Relaxed structures from a DFT study of the aqueous equilibrium [Sn(HO2)(OH)3(H2O)2] ⇌ [Sn(HO2)(OH)4(H2O)]⁻ + H⁺; ligand, in any protonation state: peroxide

They can include metastable forms and fragments. Learned potentials proposed many of the starting structures.

A dissolved species (8 H, 7 O and 1 Sn atoms, singlet), relaxed in B3LYP-D4 in a continuum of water:
16
pbc="F F F"
Sn -0.377 -0.346 0.431
O 0.833 -1.417 -0.892
O 0.91 -0.847 -2.22
O 1.682 0.321 1.225
O 0.043 1.345 -1.05
O -2.074 -0.846 -0.55
O -1.083 1.059 1.695
O -0.321 -1.871 1.747
H 0.207 -1.318 -2.704
H 1.715 1.251 1.511
H 2.413 0.207 0.593
H 0.394 0.845 -1.826
H -0.759 1.801 -1.359
H -2.821 -0.32 -0.224
H -1.185 1.919 1.257
H 0.422 -1.78 2.365

A dissolved species (6 H, 6 O and 1 Sn atoms, singlet), relaxed in B3LYP-D4 in a continuum of water:
13
pbc="F F F"
Sn 0.732 0.218 -0.129
O -0.816 1.577 -0.126
O -2.105 1.058 0.263
O -0.749 -1.042 1.085
O 1.957 1.545 -1.01
O 0.747 -1.177 -1.551
O 1.943 0.05 1.438
H 1.56 -0.525 2.12
H 0.148 -1.915 -1.352
H 1.625 1.814 -1.881
H -0.892 -1.953 0.775
H -2.547 0.914 -0.595
H -1.603 -0.562 0.964

A dissolved species (8 H, 7 O and 1 Sn atoms, singlet), relaxed in B3LYP-D4 in a continuum of water:
16
pbc="F F F"
Sn -0.103 0.418 -0.182
O 1.451 -0.8 0.519
O 0.971 -1.974 1.218
O 0.18 1.6 1.737
O -0.345 -0.804 -2.079
O 1.324 1.492 -1.129
O -1.538 -0.759 0.627
O -1.441 1.808 -0.777
H -0.663 -1.713 -1.935
H -1.085 -1.499 1.068
H -2.333 1.568 -0.484
H 2.196 1.08 -1.033
H 0.486 1.069 2.494
H 0.452 -0.88 -2.633
H -0.618 2.068 2.041
H 1.065 -2.674 0.548

A dissolved species (8 H, 7 O and 1 Sn atoms, singlet), relaxed in B3LYP-D4 in a continuum of water:
16
pbc="F F F"
Sn 0.154 -0.312 0
O -1.495 -0.419 -1.276
O -1.873 0.93 -1.672
O 0.988 0.937 -1.694
O -0.954 -1.523 1.533
O 1.873 -0.095 1.038
O 0.745 -2.06 -0.814
O -0.832 1.282 0.821
H -1.845 1.411 -0.812
H 0.235 1.358 -2.155
H 1.587 1.658 -1.431
H -1.148 -1.069 2.372
H -0.548 -2.377 1.765
H 1.826 0.673 1.63
H 1.515 -2.409 -0.337
H -0.228 2.012 1.031

A dissolved species (8 H, 7 O and 1 Sn atoms, singlet), relaxed in B3LYP-D4 in a continuum of water:
16
pbc="F F F"
Sn -0.268 0.472 -0.069
O 1.641 0.13 -0.842
O 1.868 -1.243 -1.241
O -1.877 0.365 1.145
O 0.903 0.566 1.896
O 0.047 2.47 -0.1
O -0.158 -1.748 0.372
O -1.151 0.125 -1.861
H 1.618 -1.244 -2.183
H -2.265 1.248 1.25
H 0.467 0.116 2.64
H 1.801 0.194 1.845
H -0.153 2.825 -0.981
H 0.58 -2.042 -0.213
H -0.947 -2.244 0.094
H -2.108 0.01 -1.75

A dissolved species (8 H, 7 O and 1 Sn atoms, singlet), relaxed in B3LYP-D4 in a continuum of water:
16
pbc="F F F"
Sn -0.462 0.48 -0.243
O 1.385 0.337 -1.215
O 1.989 -0.978 -1.182
O -1.833 0.5 1.241
O 0.881 0.828 1.582
O -0.386 2.44 -0.72
O -0.033 -1.676 0.331
O -1.628 -0.117 -1.788
H 2.766 -0.838 -0.61
H -2.714 0.339 0.867
H 0.696 0.256 2.346
H 1.829 0.722 1.391
H -0.835 2.969 -0.042
H 0.783 -1.873 -0.191
H -0.714 -2.308 0.04
H -1.724 -1.082 -1.807

A dissolved species (6 H, 6 O and 1 Sn atoms, singlet), relaxed in B3LYP-D4 in a continuum of water:
13
pbc="F F F"
Sn 0 0.008 -0.305
O -1.655 0.199 -1.52
O -2.733 0.783 -0.743
O -0.9 -1.169 1.027
O 0.267 1.915 0.212
O 0.986 -0.817 -1.824
O 1.945 -0.198 0.876
H -0.449 2.464 -0.149
H -0.303 -1.4 1.757
H 1.928 -0.938 -1.625
H 2.231 -1.111 1.056
H 1.948 0.26 1.736
H -3.264 0.004 -0.499

A dissolved species with 12 outer waters (32 H, 19 O and 1 Sn atoms, singlet), relaxed in B3LYP-D4 in a continuum of water:
52
pbc="F F F"
Sn 0.063 -0.455 1.296
O 1.176 -1.78 0.127
O 1.495 -1.308 -1.205
O 2.026 0.305 1.965
O 0.399 0.908 -0.415
O -1.732 -1.088 0.525
O -0.823 1.075 2.295
O 0.082 -1.868 2.765
H 0.856 -1.834 -1.772
H 1.976 1.261 2.241
H 2.721 0.243 1.231
H 0.838 0.308 -1.071
H -0.437 1.301 -0.845
H -2.475 -0.813 1.085
H -0.19 1.785 2.516
H 0.807 -1.72 3.392
O -2.397 -0.653 -2.083
H -1.753 -1.23 -2.535
H -2.196 -0.81 -1.126
O -2.924 2.101 0.961
H -2.156 1.756 1.496
H -3.077 3.003 1.282
O -0.398 4.391 -1.724
H -0.897 3.547 -1.785
H -0.145 4.6 -2.636
O 3.737 0.081 -0.019
H 3.171 -0.373 -0.67
H 3.911 0.98 -0.395
O -1.733 1.934 -1.461
H -2.264 2.04 -0.626
H -2.057 1.1 -1.879
O 1.469 2.863 2.54
H 1.958 3.434 3.151
H 1.548 3.271 1.643
O 4.16 2.653 -0.883
H 4.28 2.742 -1.841
H 3.263 3.028 -0.698
O 1.63 3.369 -0.13
H 0.996 3.884 -0.682
H 1.286 2.451 -0.209
O -1.608 -3.661 -0.268
H -1.021 -4.057 0.419
H -1.738 -2.731 0.057
O -0.017 -4.424 1.866
H 0.074 -3.496 2.215
H 0.88 -4.679 1.602
O -0.371 -2.7 -2.487
H -0.793 -3.184 -1.728
H -0.102 -3.378 -3.125
O -4.032 -4.93 -0.512
H -3.16 -4.471 -0.432
H -4.308 -4.772 -1.427

A dissolved species (7 H, 7 O and 1 Sn atoms, charge -1, singlet), relaxed in B3LYP-D4 in a continuum of water:
15
pbc="F F F"
Sn -0.01 0.563 -0.04
O 1.267 -0.659 -1.214
O 0.813 -2.046 -1.155
O -1.037 1.354 1.533
O 1.615 1.631 0.583
O -1.473 -0.839 -0.507
O 0.626 -1.125 1.489
O -0.596 1.8 -1.558
H -0.172 -1.928 -1.134
H -1.961 1.063 1.498
H 2.418 1.302 0.149
H -2.05 -0.481 -1.199
H 0.812 -1.907 0.931
H -0.083 -1.396 2.096
H -0.168 2.666 -1.473

A dissolved species (5 H, 6 O and 1 Sn atoms, charge -1, singlet), relaxed in B3LYP-D4 in a continuum of water:
12
pbc="F F F"
Sn 0.05 -0.117 -0.36
O -1.367 1.635 1.529
O -0.928 1.683 0.145
O 0.927 -1.801 -1.13
O -1.359 -1.214 0.589
O 1.599 0.437 0.817
O -0.078 0.66 -2.222
H 0.331 0.053 -2.859
H 1 -2.49 -0.451
H -1.877 -0.628 1.166
H 2.309 -0.222 0.763
H -0.607 2.003 2.014

A dissolved species (7 H, 7 O and 1 Sn atoms, charge -1, singlet), relaxed in B3LYP-D4 in a continuum of water:
15
pbc="F F F"
Sn 0.313 0.111 -0.505
O 0.49 0.959 1.432
O -0.746 0.759 2.186
O -1.729 0.435 -0.266
O 2.214 -0.619 -0.343
O 0.724 1.834 -1.523
O -0.346 -1.782 0.767
O 0.101 -1.07 -2.148
H -1.973 1.24 -0.75
H 0.772 2.584 -0.91
H -1.423 0.781 1.461
H -0.816 -1.038 -2.461
H 2.608 -0.339 0.497
H -0.593 -1.469 1.658
H 0.404 -2.386 0.905

A dissolved species (7 H, 7 O and 1 Sn atoms, charge -1, singlet), relaxed in B3LYP-D4 in a continuum of water:
15
pbc="F F F"
Sn -0.079 0.509 -0.088
O 1.183 -0.796 -1.189
O 0.684 -2.166 -1.089
O -1.203 1.32 1.408
O 1.576 1.55 0.519
O -1.575 -0.856 -0.532
O 0.468 -1.144 1.512
O -0.597 1.714 -1.655
H -0.297 -2.016 -1.095
H -0.685 1.983 1.891
H 2.374 1.187 0.103
H -2.129 -0.507 -1.247
H 0.646 -1.948 0.985
H -0.271 -1.373 2.101
H -0.094 2.542 -1.624

A dissolved species (7 H, 7 O and 1 Sn atoms, charge -1, singlet), relaxed in B3LYP-D4 in a continuum of water:
15
pbc="F F F"
Sn 0.557 -0.207 -0.176
O -2.037 -0.031 -0.058
O -2.38 0.954 0.94
O 0.068 -1.68 -1.505
O 0.298 -1.534 1.361
O 2.591 -0.176 -0.222
O 0.169 1.307 1.199
O 0.306 1.172 -1.663
H -2.307 0.401 -0.891
H -1.445 1.254 1.194
H 0.076 -1.331 -2.41
H 0.285 -2.441 1.017
H 2.949 -0.786 0.441
H 0.449 1.031 2.086
H 0.423 2.068 -1.312

A dissolved species with 12 outer waters (31 H, 19 O and 1 Sn atoms, charge -1, singlet), relaxed in B3LYP-D4 in a continuum of water:
51
pbc="F F F"
Sn -0.947 -0.03 0.116
O -0.041 -1.166 -1.467
O -0.699 -2.446 -1.681
O -1.673 0.918 1.791
O 0.819 1.023 0.145
O -2.501 -1.398 -0.058
O -0.131 -1.517 1.518
O -1.832 1.318 -1.18
H -1.556 -2.308 -1.188
H -2.391 0.382 2.183
H 1.58 0.415 0.178
H -3.2 -1.008 -0.624
H 0.166 -2.398 1.133
H 0.598 -1.173 2.116
H -1.863 2.196 -0.752
O 0.972 3.407 1.325
H 1.732 3.915 1.007
H 1.005 2.531 0.851
O 0.227 1.76 3.515
H 0.629 2.462 2.964
H -0.518 1.433 2.942
O -4.223 0.215 -1.726
H -4.216 -0.063 -2.654
H -3.384 0.735 -1.606
O 3.689 0.512 -2.636
H 2.939 1.159 -2.549
H 4.476 0.997 -2.344
O 3.255 -3.679 0.054
H 3.136 -2.759 -0.303
H 3.582 -4.203 -0.693
O -0.583 0.643 -3.512
H -0.291 -0.152 -3.011
H -1.149 1.07 -2.825
O -3.615 -1.163 2.432
H -3.3 -1.366 1.515
H -4.542 -0.901 2.326
O 1.505 2.103 -2.294
H 0.839 1.679 -2.881
H 1.236 1.782 -1.397
O 2.602 -1.194 -0.734
H 1.679 -1.297 -1.071
H 3.065 -0.647 -1.411
O -1.834 3.503 0.853
H -1.927 2.631 1.303
H -0.877 3.687 0.945
O 0.508 -3.823 0.392
H 1.486 -3.866 0.263
H 0.145 -3.506 -0.466
O 1.682 -0.501 3.166
H 1.236 0.374 3.332
H 2.503 -0.285 2.699

A dissolved species with 12 outer waters (31 H, 19 O and 1 Sn atoms, charge -1, singlet), relaxed in B3LYP-D4 in a continuum of water:
51
pbc="F F F"
Sn 0.495 -0.021 0.046
O -1.915 -0.03 -0.292
O -2.576 0.729 0.743
O 0.344 -1.432 -1.45
O 0.192 -1.548 1.408
O 2.521 0.083 0.269
O -0.167 1.335 1.445
O 0.506 1.445 -1.398
H -2.078 0.526 -1.133
H -1.764 1.135 1.191
H 0.772 -1.104 -2.263
H 0.323 -2.414 0.971
H 2.82 -0.489 0.994
H 0.075 1.097 2.377
H 1.022 2.242 -1.139
O -1.978 1.5 -2.38
H -1.035 1.674 -2.118
H -1.899 0.933 -3.18
O -1.891 -2.32 -2.652
H -1.677 -3.215 -2.957
H -1.096 -2.028 -2.128
O -2.257 -1.499 2.544
H -2.651 -0.769 2.03
H -1.346 -1.569 2.147
O 0.751 -3.833 -0.314
H -0.04 -4.365 -0.485
H 0.647 -3.029 -0.886
O -1.722 -0.453 4.997
H -1.981 -0.838 4.118
H -2.443 0.151 5.231
O 2.116 -1.341 3.274
H 2.105 -2.116 3.855
H 1.409 -1.509 2.593
O 3.652 -0.428 -2.211
H 2.893 -0.304 -2.81
H 3.278 -0.265 -1.312
O 1.934 3.749 -0.686
H 1.803 4.446 -1.346
H 1.309 3.97 0.051
O 0.099 3.988 1.308
H -0.008 2.997 1.376
H 0.446 4.265 2.169
O 0.554 0.824 4.052
H 1.17 0.07 3.904
H -0.247 0.412 4.453
O -1.46 -0.306 -4.432
H -1.682 -1.119 -3.909
H -1.918 -0.396 -5.282
O 1.235 0.287 -3.727
H 0.371 0.057 -4.129
H 0.992 0.829 -2.931
